Relaxed structures from a DFT study of these cases:
- a 2-atom Ta cluster on Ru(0001), with a quarter layer of O in hcp hollows (2×2)
- a single Ta adatom on Ru(0001), with a quarter layer of O in hcp hollows (2×2)
- a 3-atom Ta cluster on Ru(0001), with a quarter layer of O in hcp hollows (2×2)

They can include metastable forms and reference structures, such as a clean host or a free molecule. Learned potentials proposed many of the starting structures, and made any amorphous part.

A slab (O4Ru64Ta), relaxed in r2SCAN+rVV10 with the first 32 atoms held:
69
Lattice="10.788 0 0 -5.394 9.3427 0 0 0 26" pbc="T T F"
Ru -0.004 1.56 2
Ru 2.693 1.56 2
Ru 5.39 1.56 2
Ru 8.087 1.56 2
Ru -1.353 3.896 2
Ru 1.344 3.896 2
Ru 4.041 3.896 2
Ru 6.738 3.896 2
Ru -2.701 6.231 2
Ru -0.004 6.231 2
Ru 2.693 6.231 2
Ru 5.39 6.231 2
Ru -4.05 8.567 2
Ru -1.353 8.567 2
Ru 1.344 8.567 2
Ru 4.041 8.567 2
Ru 1.344 0.781 4.126
Ru 4.041 0.781 4.126
Ru 6.738 0.781 4.126
Ru 9.435 0.781 4.126
Ru -0.004 3.117 4.126
Ru 2.693 3.117 4.126
Ru 5.39 3.117 4.126
Ru 8.087 3.117 4.126
Ru -1.353 5.453 4.126
Ru 1.344 5.453 4.126
Ru 4.041 5.453 4.126
Ru 6.738 5.453 4.126
Ru -2.701 7.788 4.126
Ru -0.004 7.788 4.126
Ru 2.693 7.788 4.126
Ru 5.39 7.788 4.126
Ru 0.001 1.561 6.208
Ru 5.382 1.558 6.215
Ru 6.72 3.879 6.208
Ru -2.694 6.242 6.244
Ru -0.003 6.224 6.243
Ru 2.694 6.232 6.248
Ru 5.387 6.229 6.236
Ru -1.352 8.583 6.249
Ru 4.035 8.578 6.247
Ru 2.692 1.543 6.27
Ru 8.092 1.541 6.286
Ru -1.337 3.901 6.264
Ru 1.326 3.899 6.255
Ru 4.068 3.904 6.264
Ru -4.048 8.573 6.274
Ru 1.35 8.569 6.274
Ru 2.694 3.171 8.28
Ru 8.087 3.172 8.281
Ru -1.323 5.411 8.308
Ru 1.338 5.444 8.303
Ru 4.041 5.411 8.306
Ru 6.738 5.405 8.326
Ru 0.011 7.742 8.286
Ru 2.678 7.835 8.306
Ru 5.344 7.764 8.346
Ru 6.822 0.737 8.369
Ru 9.352 0.747 8.365
Ru 1.427 0.771 8.361
Ru 3.968 0.765 8.36
Ru -0.007 3.22 8.367
Ru 5.384 3.209 8.364
Ru -2.651 7.842 8.378
O 0.001 1.573 9.477
O 5.401 1.562 9.485
Ta 6.762 6.647 10.466
O -2.562 7.71 10.493
O 5.292 7.701 10.457

A slab (O4Ru64Ta), relaxed in r2SCAN+rVV10 with the first 32 atoms held:
69
Lattice="10.788 0 0 -5.394 9.3427 0 0 0 26" pbc="T T F"
Ru -0.004 1.56 2
Ru 2.693 1.56 2
Ru 5.39 1.56 2
Ru 8.087 1.56 2
Ru -1.353 3.896 2
Ru 1.344 3.896 2
Ru 4.041 3.896 2
Ru 6.738 3.896 2
Ru -2.701 6.231 2
Ru -0.004 6.231 2
Ru 2.693 6.231 2
Ru 5.39 6.231 2
Ru -4.05 8.567 2
Ru -1.353 8.567 2
Ru 1.344 8.567 2
Ru 4.041 8.567 2
Ru 1.344 0.781 4.126
Ru 4.041 0.781 4.126
Ru 6.738 0.781 4.126
Ru 9.435 0.781 4.126
Ru -0.004 3.117 4.126
Ru 2.693 3.117 4.126
Ru 5.39 3.117 4.126
Ru 8.087 3.117 4.126
Ru -1.353 5.453 4.126
Ru 1.344 5.453 4.126
Ru 4.041 5.453 4.126
Ru 6.738 5.453 4.126
Ru -2.701 7.788 4.126
Ru -0.004 7.788 4.126
Ru 2.693 7.788 4.126
Ru 5.39 7.788 4.126
Ru 5.396 1.556 6.222
Ru -2.704 6.233 6.201
Ru 5.389 6.218 6.231
Ru -4.039 8.574 6.231
Ru 4.035 8.571 6.242
Ru 8.078 1.54 6.262
Ru -0.012 1.557 6.256
Ru 2.701 1.561 6.259
Ru -1.346 3.913 6.253
Ru 1.332 3.903 6.254
Ru 4.045 3.888 6.259
Ru 6.73 3.906 6.287
Ru -0.017 6.216 6.253
Ru 2.692 6.239 6.257
Ru -1.366 8.569 6.287
Ru 1.357 8.585 6.262
Ru 1.39 0.761 8.303
Ru -0.004 3.147 8.296
Ru 2.645 3.144 8.287
Ru 8.113 3.113 8.282
Ru 1.319 5.437 8.296
Ru 4.082 5.423 8.303
Ru 0.012 7.768 8.282
Ru 5.42 7.771 8.321
Ru 3.954 0.736 8.371
Ru 6.758 0.77 8.35
Ru 9.422 0.865 8.368
Ru 5.386 3.215 8.371
Ru -1.271 5.405 8.364
Ru 6.653 5.421 8.381
Ru 2.614 7.758 8.368
Ru -2.716 7.878 8.381
O 5.359 1.577 9.5
O -2.68 6.219 9.495
Ta 4.235 8.455 10.407
O 9.488 0.924 10.472
O 2.596 7.671 10.472

A slab (O4Ru64Ta), relaxed in RPBE with the first 32 atoms held:
69
Lattice="10.788 0 0 -5.394 9.3427 0 0 0 26" pbc="T T F"
Ru -0.004 1.56 2
Ru 2.693 1.56 2
Ru 5.39 1.56 2
Ru 8.087 1.56 2
Ru -1.353 3.896 2
Ru 1.344 3.896 2
Ru 4.041 3.896 2
Ru 6.738 3.896 2
Ru -2.701 6.231 2
Ru -0.004 6.231 2
Ru 2.693 6.231 2
Ru 5.39 6.231 2
Ru -4.05 8.567 2
Ru -1.353 8.567 2
Ru 1.344 8.567 2
Ru 4.041 8.567 2
Ru 1.344 0.781 4.126
Ru 4.041 0.781 4.126
Ru 6.738 0.781 4.126
Ru 9.435 0.781 4.126
Ru -0.004 3.117 4.126
Ru 2.693 3.117 4.126
Ru 5.39 3.117 4.126
Ru 8.087 3.117 4.126
Ru -1.353 5.453 4.126
Ru 1.344 5.453 4.126
Ru 4.041 5.453 4.126
Ru 6.738 5.453 4.126
Ru -2.701 7.788 4.126
Ru -0.004 7.788 4.126
Ru 2.693 7.788 4.126
Ru 5.39 7.788 4.126
Ru 0 1.559 6.249
Ru 2.691 1.542 6.324
Ru 8.091 1.541 6.339
Ru 5.382 1.558 6.255
Ru -1.339 3.9 6.313
Ru 1.328 3.898 6.304
Ru 4.065 3.902 6.313
Ru 6.723 3.88 6.256
Ru -2.695 6.242 6.293
Ru -0.005 6.226 6.292
Ru 2.694 6.231 6.294
Ru 5.387 6.233 6.287
Ru -4.049 8.572 6.337
Ru -1.354 8.582 6.303
Ru 1.348 8.572 6.329
Ru 4.04 8.578 6.304
Ru 2.693 3.168 8.373
Ru 8.087 3.169 8.373
Ru -1.329 5.416 8.4
Ru 1.343 5.446 8.395
Ru 4.035 5.414 8.396
Ru 6.74 5.41 8.415
Ru 0.011 7.742 8.378
Ru 2.679 7.823 8.397
Ru 6.812 0.745 8.47
Ru 1.418 0.777 8.459
Ru 3.977 0.771 8.458
Ru 9.361 0.756 8.462
Ru -0.007 3.203 8.461
Ru 5.385 3.188 8.46
Ru -2.657 7.831 8.495
Ru 5.35 7.758 8.466
O 0 1.575 9.638
O 5.399 1.557 9.649
Ta 6.762 6.633 10.626
O 5.272 7.68 10.645
O -2.555 7.705 10.68

A slab (O4Ru64Ta), relaxed in PBEsol with the first 32 atoms held:
69
Lattice="10.788 0 0 -5.394 9.3427 0 0 0 26" pbc="T T F"
Ru -0.004 1.56 2
Ru 2.693 1.56 2
Ru 5.39 1.56 2
Ru 8.087 1.56 2
Ru -1.353 3.896 2
Ru 1.344 3.896 2
Ru 4.041 3.896 2
Ru 6.738 3.896 2
Ru -2.701 6.231 2
Ru -0.004 6.231 2
Ru 2.693 6.231 2
Ru 5.39 6.231 2
Ru -4.05 8.567 2
Ru -1.353 8.567 2
Ru 1.344 8.567 2
Ru 4.041 8.567 2
Ru 1.344 0.781 4.126
Ru 4.041 0.781 4.126
Ru 6.738 0.781 4.126
Ru 9.435 0.781 4.126
Ru -0.004 3.117 4.126
Ru 2.693 3.117 4.126
Ru 5.39 3.117 4.126
Ru 8.087 3.117 4.126
Ru -1.353 5.453 4.126
Ru 1.344 5.453 4.126
Ru 4.041 5.453 4.126
Ru 6.738 5.453 4.126
Ru -2.701 7.788 4.126
Ru -0.004 7.788 4.126
Ru 2.693 7.788 4.126
Ru 5.39 7.788 4.126
Ru 0 1.56 6.204
Ru 5.381 1.558 6.209
Ru 1.327 3.898 6.246
Ru 6.722 3.878 6.203
Ru -2.693 6.243 6.238
Ru -0.004 6.225 6.235
Ru 2.694 6.232 6.242
Ru 5.385 6.232 6.229
Ru -1.352 8.582 6.244
Ru 4.037 8.576 6.243
Ru 2.692 1.544 6.261
Ru 8.092 1.542 6.275
Ru -1.339 3.901 6.253
Ru 4.066 3.904 6.252
Ru -4.049 8.572 6.27
Ru 1.348 8.569 6.265
Ru 1.421 0.777 8.345
Ru 3.972 0.769 8.345
Ru 9.356 0.752 8.348
Ru -0.008 3.211 8.348
Ru 2.693 3.172 8.269
Ru 5.383 3.199 8.348
Ru 8.087 3.172 8.271
Ru -1.327 5.413 8.296
Ru 1.341 5.444 8.29
Ru 4.035 5.411 8.293
Ru 6.739 5.407 8.303
Ru 0.013 7.74 8.275
Ru 2.677 7.83 8.293
Ru 5.345 7.761 8.345
Ru 6.815 0.74 8.352
Ru -2.652 7.837 8.37
O -0.001 1.573 9.463
O 5.402 1.56 9.47
Ta 6.764 6.643 10.448
O 5.293 7.7 10.434
O -2.565 7.717 10.465

A slab (O4Ru64Ta2), relaxed in r2SCAN+rVV10 with the first 32 atoms held:
70
Lattice="10.788 0 0 -5.394 9.3427 0 0 0 26" pbc="T T F"
Ru -0.004 1.56 2
Ru 2.693 1.56 2
Ru 5.39 1.56 2
Ru 8.087 1.56 2
Ru -1.353 3.896 2
Ru 1.344 3.896 2
Ru 4.041 3.896 2
Ru 6.738 3.896 2
Ru -2.701 6.231 2
Ru -0.004 6.231 2
Ru 2.693 6.231 2
Ru 5.39 6.231 2
Ru -4.05 8.567 2
Ru -1.353 8.567 2
Ru 1.344 8.567 2
Ru 4.041 8.567 2
Ru 1.344 0.781 4.126
Ru 4.041 0.781 4.126
Ru 6.738 0.781 4.126
Ru 9.435 0.781 4.126
Ru -0.004 3.117 4.126
Ru 2.693 3.117 4.126
Ru 5.39 3.117 4.126
Ru 8.087 3.117 4.126
Ru -1.353 5.453 4.126
Ru 1.344 5.453 4.126
Ru 4.041 5.453 4.126
Ru 6.738 5.453 4.126
Ru -2.701 7.788 4.126
Ru -0.004 7.788 4.126
Ru 2.693 7.788 4.126
Ru 5.39 7.788 4.126
Ru 0.016 1.559 6.247
Ru 5.37 1.556 6.225
Ru 8.074 1.56 6.189
Ru -2.704 6.239 6.212
Ru 2.693 6.221 6.215
Ru 5.392 6.21 6.212
Ru 4.037 8.574 6.219
Ru 2.695 1.563 6.263
Ru -1.346 3.906 6.266
Ru 1.346 3.885 6.259
Ru 4.037 3.895 6.253
Ru 6.74 3.905 6.253
Ru -0.008 6.231 6.274
Ru -4.04 8.576 6.273
Ru -1.354 8.56 6.283
Ru 1.356 8.576 6.259
Ru 4.036 0.77 8.312
Ru 9.415 0.845 8.328
Ru 6.728 0.888 8.328
Ru -0.032 3.146 8.307
Ru 2.712 3.136 8.303
Ru 5.411 3.141 8.303
Ru 8.092 3.067 8.291
Ru 1.339 5.432 8.305
Ru 4.07 5.453 8.31
Ru 2.757 7.722 8.336
Ru 5.368 7.747 8.317
Ru 1.371 0.78 8.403
Ru -1.261 5.393 8.366
Ru 6.657 5.409 8.366
Ru 0.014 7.785 8.369
Ru -2.697 7.867 8.382
O -2.679 6.213 9.462
Ta 1.766 8.792 10.363
Ta 4.923 9.116 10.393
O 1.08 0.734 10.509
O 0.22 7.814 10.457
O 3.332 8.973 11.504

A slab (O4Ru64Ta2), relaxed in r2SCAN+rVV10 with the first 32 atoms held:
70
Lattice="10.788 0 0 -5.394 9.3427 0 0 0 26" pbc="T T F"
Ru -0.004 1.56 2
Ru 2.693 1.56 2
Ru 5.39 1.56 2
Ru 8.087 1.56 2
Ru -1.353 3.896 2
Ru 1.344 3.896 2
Ru 4.041 3.896 2
Ru 6.738 3.896 2
Ru -2.701 6.231 2
Ru -0.004 6.231 2
Ru 2.693 6.231 2
Ru 5.39 6.231 2
Ru -4.05 8.567 2
Ru -1.353 8.567 2
Ru 1.344 8.567 2
Ru 4.041 8.567 2
Ru 1.344 0.781 4.126
Ru 4.041 0.781 4.126
Ru 6.738 0.781 4.126
Ru 9.435 0.781 4.126
Ru -0.004 3.117 4.126
Ru 2.693 3.117 4.126
Ru 5.39 3.117 4.126
Ru 8.087 3.117 4.126
Ru -1.353 5.453 4.126
Ru 1.344 5.453 4.126
Ru 4.041 5.453 4.126
Ru 6.738 5.453 4.126
Ru -2.701 7.788 4.126
Ru -0.004 7.788 4.126
Ru 2.693 7.788 4.126
Ru 5.39 7.788 4.126
Ru -0.012 1.56 6.228
Ru 1.337 3.885 6.216
Ru 4.049 3.906 6.246
Ru -2.689 6.227 6.232
Ru -0.012 6.232 6.223
Ru 2.688 6.245 6.243
Ru 5.388 6.226 6.245
Ru -4.046 8.579 6.241
Ru -1.361 8.574 6.221
Ru 1.353 8.568 6.232
Ru 2.688 1.546 6.276
Ru 5.388 1.556 6.256
Ru 8.089 1.558 6.264
Ru -1.333 3.891 6.266
Ru 6.727 3.9 6.251
Ru 4.044 8.585 6.257
Ru 6.779 0.811 8.298
Ru 5.401 3.13 8.296
Ru 2.727 3.164 8.28
Ru 8.046 3.156 8.289
Ru -1.356 5.424 8.324
Ru 1.336 5.387 8.348
Ru 4.047 5.446 8.301
Ru 6.753 5.462 8.304
Ru 5.406 7.733 8.283
Ru 1.404 0.737 8.364
Ru 4.029 0.849 8.353
Ru 9.362 0.761 8.358
Ru -0.006 3.214 8.368
Ru -2.792 7.753 8.358
Ru 0.034 7.797 8.416
Ru 2.729 7.832 8.372
O -0.003 1.568 9.474
Ta -1.44 8.315 10.418
O 4.007 0.782 10.469
Ta 1.14 6.762 10.463
O 2.649 7.753 10.5
O -0.359 7.216 11.594

A slab (O4Ru64Ta2), relaxed in RPBE with the first 32 atoms held:
70
Lattice="10.788 0 0 -5.394 9.3427 0 0 0 26" pbc="T T F"
Ru -0.004 1.56 2
Ru 2.693 1.56 2
Ru 5.39 1.56 2
Ru 8.087 1.56 2
Ru -1.353 3.896 2
Ru 1.344 3.896 2
Ru 4.041 3.896 2
Ru 6.738 3.896 2
Ru -2.701 6.231 2
Ru -0.004 6.231 2
Ru 2.693 6.231 2
Ru 5.39 6.231 2
Ru -4.05 8.567 2
Ru -1.353 8.567 2
Ru 1.344 8.567 2
Ru 4.041 8.567 2
Ru 1.344 0.781 4.126
Ru 4.041 0.781 4.126
Ru 6.738 0.781 4.126
Ru 9.435 0.781 4.126
Ru -0.004 3.117 4.126
Ru 2.693 3.117 4.126
Ru 5.39 3.117 4.126
Ru 8.087 3.117 4.126
Ru -1.353 5.453 4.126
Ru 1.344 5.453 4.126
Ru 4.041 5.453 4.126
Ru 6.738 5.453 4.126
Ru -2.701 7.788 4.126
Ru -0.004 7.788 4.126
Ru 2.693 7.788 4.126
Ru 5.39 7.788 4.126
Ru 8.079 1.56 6.236
Ru -2.703 6.238 6.249
Ru 0.013 1.556 6.298
Ru 2.695 1.56 6.314
Ru 5.375 1.554 6.271
Ru -1.346 3.906 6.318
Ru 1.345 3.886 6.31
Ru 4.038 3.894 6.302
Ru 6.741 3.904 6.304
Ru -0.008 6.232 6.329
Ru 2.694 6.224 6.263
Ru 5.395 6.214 6.259
Ru -4.038 8.573 6.329
Ru -1.353 8.558 6.341
Ru 1.354 8.572 6.307
Ru 4.038 8.572 6.267
Ru 4.039 0.772 8.401
Ru 9.418 0.837 8.434
Ru 6.729 0.879 8.424
Ru -0.027 3.144 8.398
Ru 2.712 3.135 8.393
Ru 5.41 3.137 8.393
Ru 8.093 3.071 8.383
Ru 1.343 5.434 8.396
Ru 4.068 5.453 8.4
Ru 2.752 7.727 8.44
Ru 5.371 7.752 8.416
Ru 1.375 0.781 8.515
Ru -1.274 5.397 8.462
Ru 6.67 5.414 8.463
Ru 0.013 7.786 8.485
Ru -2.696 7.85 8.477
O -2.679 6.206 9.626
Ta 1.764 8.803 10.515
Ta 4.94 9.113 10.546
O 0.216 7.818 10.638
O 1.092 0.749 10.693
O 3.341 8.974 11.681

A slab (O4Ru64Ta2), relaxed in PBEsol with the first 32 atoms held:
70
Lattice="10.788 0 0 -5.394 9.3427 0 0 0 26" pbc="T T F"
Ru -0.004 1.56 2
Ru 2.693 1.56 2
Ru 5.39 1.56 2
Ru 8.087 1.56 2
Ru -1.353 3.896 2
Ru 1.344 3.896 2
Ru 4.041 3.896 2
Ru 6.738 3.896 2
Ru -2.701 6.231 2
Ru -0.004 6.231 2
Ru 2.693 6.231 2
Ru 5.39 6.231 2
Ru -4.05 8.567 2
Ru -1.353 8.567 2
Ru 1.344 8.567 2
Ru 4.041 8.567 2
Ru 1.344 0.781 4.126
Ru 4.041 0.781 4.126
Ru 6.738 0.781 4.126
Ru 9.435 0.781 4.126
Ru -0.004 3.117 4.126
Ru 2.693 3.117 4.126
Ru 5.39 3.117 4.126
Ru 8.087 3.117 4.126
Ru -1.353 5.453 4.126
Ru 1.344 5.453 4.126
Ru 4.041 5.453 4.126
Ru 6.738 5.453 4.126
Ru -2.701 7.788 4.126
Ru -0.004 7.788 4.126
Ru 2.693 7.788 4.126
Ru 5.39 7.788 4.126
Ru 0.016 1.557 6.24
Ru 5.37 1.555 6.218
Ru 8.076 1.56 6.184
Ru 1.347 3.885 6.25
Ru 4.037 3.894 6.243
Ru 6.741 3.903 6.243
Ru -2.704 6.238 6.204
Ru 2.694 6.22 6.209
Ru 5.393 6.211 6.205
Ru 4.039 8.573 6.213
Ru 2.695 1.562 6.255
Ru -1.345 3.905 6.255
Ru -0.007 6.232 6.265
Ru -4.039 8.577 6.264
Ru -1.351 8.559 6.274
Ru 1.355 8.573 6.251
Ru 4.036 0.772 8.298
Ru 9.412 0.847 8.316
Ru 6.726 0.891 8.31
Ru -0.032 3.146 8.292
Ru 2.712 3.136 8.287
Ru 5.41 3.139 8.287
Ru 8.092 3.07 8.278
Ru -1.269 5.396 8.347
Ru 1.341 5.432 8.29
Ru 4.069 5.45 8.295
Ru 6.664 5.41 8.348
Ru 2.761 7.719 8.322
Ru 5.372 7.743 8.303
Ru 1.367 0.781 8.396
Ru 0.017 7.787 8.366
Ru -2.696 7.856 8.362
O -2.682 6.21 9.449
Ta 1.776 8.798 10.342
O 0.222 7.822 10.426
Ta 4.919 9.109 10.372
O 1.083 0.728 10.472
O 3.337 8.962 11.489

A slab (O4Ru64Ta3), relaxed in r2SCAN+rVV10 with the first 32 atoms held:
71
Lattice="10.788 0 0 -5.394 9.3427 0 0 0 26" pbc="T T F"
Ru -0.004 1.56 2
Ru 2.693 1.56 2
Ru 5.39 1.56 2
Ru 8.087 1.56 2
Ru -1.353 3.896 2
Ru 1.344 3.896 2
Ru 4.041 3.896 2
Ru 6.738 3.896 2
Ru -2.701 6.231 2
Ru -0.004 6.231 2
Ru 2.693 6.231 2
Ru 5.39 6.231 2
Ru -4.05 8.567 2
Ru -1.353 8.567 2
Ru 1.344 8.567 2
Ru 4.041 8.567 2
Ru 1.344 0.781 4.126
Ru 4.041 0.781 4.126
Ru 6.738 0.781 4.126
Ru 9.435 0.781 4.126
Ru -0.004 3.117 4.126
Ru 2.693 3.117 4.126
Ru 5.39 3.117 4.126
Ru 8.087 3.117 4.126
Ru -1.353 5.453 4.126
Ru 1.344 5.453 4.126
Ru 4.041 5.453 4.126
Ru 6.738 5.453 4.126
Ru -2.701 7.788 4.126
Ru -0.004 7.788 4.126
Ru 2.693 7.788 4.126
Ru 5.39 7.788 4.126
Ru 0.003 1.561 6.202
Ru 2.692 1.562 6.247
Ru 8.069 1.554 6.236
Ru 1.327 3.899 6.193
Ru 6.751 3.908 6.249
Ru -2.71 6.229 6.246
Ru -0.002 6.236 6.242
Ru 2.709 6.212 6.232
Ru 5.381 6.222 6.228
Ru -1.362 8.548 6.21
Ru 1.346 8.586 6.25
Ru 4.046 8.569 6.245
Ru 5.385 1.568 6.258
Ru -1.357 3.895 6.258
Ru 4.048 3.879 6.262
Ru -4.042 8.592 6.256
Ru 4.101 0.737 8.337
Ru 6.757 0.753 8.332
Ru 0.016 3.111 8.304
Ru 8.112 3.118 8.298
Ru 2.639 3.197 8.336
Ru -1.34 5.429 8.287
Ru 1.339 5.455 8.302
Ru 4.028 5.465 8.325
Ru 6.726 5.467 8.296
Ru 2.601 7.706 8.35
Ru 0.018 7.803 8.295
Ru 1.338 0.801 8.404
Ru 9.45 0.908 8.367
Ru 5.443 3.126 8.364
Ru -2.666 7.736 8.357
Ru 5.426 7.753 8.355
Ta 4.088 8.645 10.197
Ta 3.692 2.172 10.366
O -2.651 7.53 10.435
O 5.313 3.013 10.465
Ta -3.647 9.03 10.71
O 2.78 1.01 11.621
O 5.447 8.76 11.566

A slab (O4Ru64Ta3), relaxed in r2SCAN+rVV10 with the first 32 atoms held:
71
Lattice="10.788 0 0 -5.394 9.3427 0 0 0 26" pbc="T T F"
Ru -0.004 1.56 2
Ru 2.693 1.56 2
Ru 5.39 1.56 2
Ru 8.087 1.56 2
Ru -1.353 3.896 2
Ru 1.344 3.896 2
Ru 4.041 3.896 2
Ru 6.738 3.896 2
Ru -2.701 6.231 2
Ru -0.004 6.231 2
Ru 2.693 6.231 2
Ru 5.39 6.231 2
Ru -4.05 8.567 2
Ru -1.353 8.567 2
Ru 1.344 8.567 2
Ru 4.041 8.567 2
Ru 1.344 0.781 4.126
Ru 4.041 0.781 4.126
Ru 6.738 0.781 4.126
Ru 9.435 0.781 4.126
Ru -0.004 3.117 4.126
Ru 2.693 3.117 4.126
Ru 5.39 3.117 4.126
Ru 8.087 3.117 4.126
Ru -1.353 5.453 4.126
Ru 1.344 5.453 4.126
Ru 4.041 5.453 4.126
Ru 6.738 5.453 4.126
Ru -2.701 7.788 4.126
Ru -0.004 7.788 4.126
Ru 2.693 7.788 4.126
Ru 5.39 7.788 4.126
Ru 0.002 1.56 6.247
Ru 2.682 1.561 6.237
Ru 5.387 1.567 6.249
Ru 8.089 1.562 6.248
Ru -1.35 3.901 6.247
Ru 1.334 3.89 6.191
Ru 4.056 3.907 6.239
Ru 6.75 3.902 6.249
Ru -0.009 6.222 6.238
Ru 2.709 6.239 6.239
Ru -1.36 8.563 6.166
Ru 1.348 8.561 6.25
Ru 4.052 8.574 6.249
Ru -2.703 6.239 6.267
Ru 5.396 6.235 6.253
Ru -4.045 8.562 6.267
Ru 4.037 0.715 8.333
Ru 1.325 0.77 8.329
Ru 6.727 0.775 8.308
Ru 9.444 0.798 8.304
Ru 8.106 3.116 8.304
Ru -1.372 5.442 8.329
Ru 4.064 5.465 8.303
Ru 6.759 5.467 8.298
Ru -2.695 7.792 8.314
Ru -0.065 7.818 8.333
Ru 5.412 7.799 8.299
Ru -0.081 3.073 8.4
Ru 2.712 3.141 8.37
Ru 5.419 3.138 8.363
Ru 1.375 5.457 8.37
Ru 2.726 7.803 8.364
Ta 3.722 2.135 10.424
Ta 1.008 6.833 10.424
O 5.265 3.081 10.481
Ta 1.132 3.772 10.462
O 2.599 7.695 10.481
O 2.193 2.568 11.523
O 0.622 5.293 11.525

A slab (O4Ru64Ta3), relaxed in RPBE with the first 32 atoms held:
71
Lattice="10.788 0 0 -5.394 9.3427 0 0 0 26" pbc="T T F"
Ru -0.004 1.56 2
Ru 2.693 1.56 2
Ru 5.39 1.56 2
Ru 8.087 1.56 2
Ru -1.353 3.896 2
Ru 1.344 3.896 2
Ru 4.041 3.896 2
Ru 6.738 3.896 2
Ru -2.701 6.231 2
Ru -0.004 6.231 2
Ru 2.693 6.231 2
Ru 5.39 6.231 2
Ru -4.05 8.567 2
Ru -1.353 8.567 2
Ru 1.344 8.567 2
Ru 4.041 8.567 2
Ru 1.344 0.781 4.126
Ru 4.041 0.781 4.126
Ru 6.738 0.781 4.126
Ru 9.435 0.781 4.126
Ru -0.004 3.117 4.126
Ru 2.693 3.117 4.126
Ru 5.39 3.117 4.126
Ru 8.087 3.117 4.126
Ru -1.353 5.453 4.126
Ru 1.344 5.453 4.126
Ru 4.041 5.453 4.126
Ru 6.738 5.453 4.126
Ru -2.701 7.788 4.126
Ru -0.004 7.788 4.126
Ru 2.693 7.788 4.126
Ru 5.39 7.788 4.126
Ru 1.331 3.898 6.24
Ru 0.004 1.559 6.25
Ru 2.692 1.558 6.295
Ru 5.385 1.566 6.316
Ru 8.073 1.553 6.283
Ru -1.355 3.894 6.308
Ru 4.05 3.881 6.313
Ru 6.751 3.906 6.301
Ru -2.709 6.231 6.298
Ru 0 6.234 6.289
Ru 2.71 6.213 6.28
Ru 5.384 6.225 6.28
Ru -1.361 8.55 6.263
Ru -4.041 8.587 6.311
Ru 1.346 8.584 6.297
Ru 4.049 8.569 6.289
Ru 4.093 0.744 8.441
Ru 6.764 0.753 8.425
Ru 0.018 3.111 8.394
Ru 8.113 3.119 8.386
Ru 2.647 3.187 8.43
Ru -1.336 5.427 8.376
Ru 1.339 5.453 8.391
Ru 4.032 5.467 8.418
Ru 6.732 5.461 8.384
Ru 2.61 7.713 8.442
Ru 0.018 7.797 8.384
Ru 1.343 0.799 8.511
Ru 9.449 0.892 8.47
Ru 5.443 3.126 8.474
Ru -2.665 7.737 8.477
Ru 5.424 7.756 8.467
Ta 4.076 8.634 10.344
Ta 3.693 2.187 10.518
O 5.324 3.025 10.642
O -2.639 7.508 10.614
Ta -3.646 9.016 10.873
O 5.431 8.743 11.747
O 2.779 1.02 11.799

A slab (O4Ru64Ta3), relaxed in PBEsol with the first 32 atoms held:
71
Lattice="10.788 0 0 -5.394 9.3427 0 0 0 26" pbc="T T F"
Ru -0.004 1.56 2
Ru 2.693 1.56 2
Ru 5.39 1.56 2
Ru 8.087 1.56 2
Ru -1.353 3.896 2
Ru 1.344 3.896 2
Ru 4.041 3.896 2
Ru 6.738 3.896 2
Ru -2.701 6.231 2
Ru -0.004 6.231 2
Ru 2.693 6.231 2
Ru 5.39 6.231 2
Ru -4.05 8.567 2
Ru -1.353 8.567 2
Ru 1.344 8.567 2
Ru 4.041 8.567 2
Ru 1.344 0.781 4.126
Ru 4.041 0.781 4.126
Ru 6.738 0.781 4.126
Ru 9.435 0.781 4.126
Ru -0.004 3.117 4.126
Ru 2.693 3.117 4.126
Ru 5.39 3.117 4.126
Ru 8.087 3.117 4.126
Ru -1.353 5.453 4.126
Ru 1.344 5.453 4.126
Ru 4.041 5.453 4.126
Ru 6.738 5.453 4.126
Ru -2.701 7.788 4.126
Ru -0.004 7.788 4.126
Ru 2.693 7.788 4.126
Ru 5.39 7.788 4.126
Ru 0.005 1.56 6.198
Ru 2.696 1.56 6.237
Ru 8.071 1.553 6.228
Ru -1.355 3.893 6.248
Ru 1.328 3.898 6.189
Ru 6.751 3.906 6.245
Ru -2.708 6.228 6.24
Ru 0.001 6.234 6.234
Ru 2.711 6.21 6.225
Ru 5.384 6.222 6.223
Ru -1.36 8.546 6.208
Ru -4.039 8.589 6.248
Ru 1.346 8.584 6.239
Ru 4.049 8.569 6.238
Ru 5.388 1.567 6.253
Ru 4.053 3.88 6.255
Ru 4.096 0.735 8.323
Ru 6.76 0.752 8.32
Ru 0.014 3.111 8.29
Ru 8.113 3.116 8.284
Ru 2.641 3.193 8.312
Ru -1.337 5.428 8.273
Ru 1.343 5.455 8.288
Ru 4.03 5.466 8.314
Ru 6.731 5.463 8.285
Ru 2.609 7.709 8.327
Ru 0.022 7.798 8.283
Ru 5.429 7.754 8.345
Ru 1.342 0.805 8.379
Ru 9.45 0.902 8.351
Ru 5.44 3.122 8.363
Ru -2.664 7.732 8.354
Ta 4.091 8.638 10.186
Ta 3.673 2.16 10.348
O 5.296 3.006 10.44
O -2.65 7.526 10.413
Ta -3.661 9.023 10.681
O 2.761 1.001 11.602
O 5.44 8.756 11.557
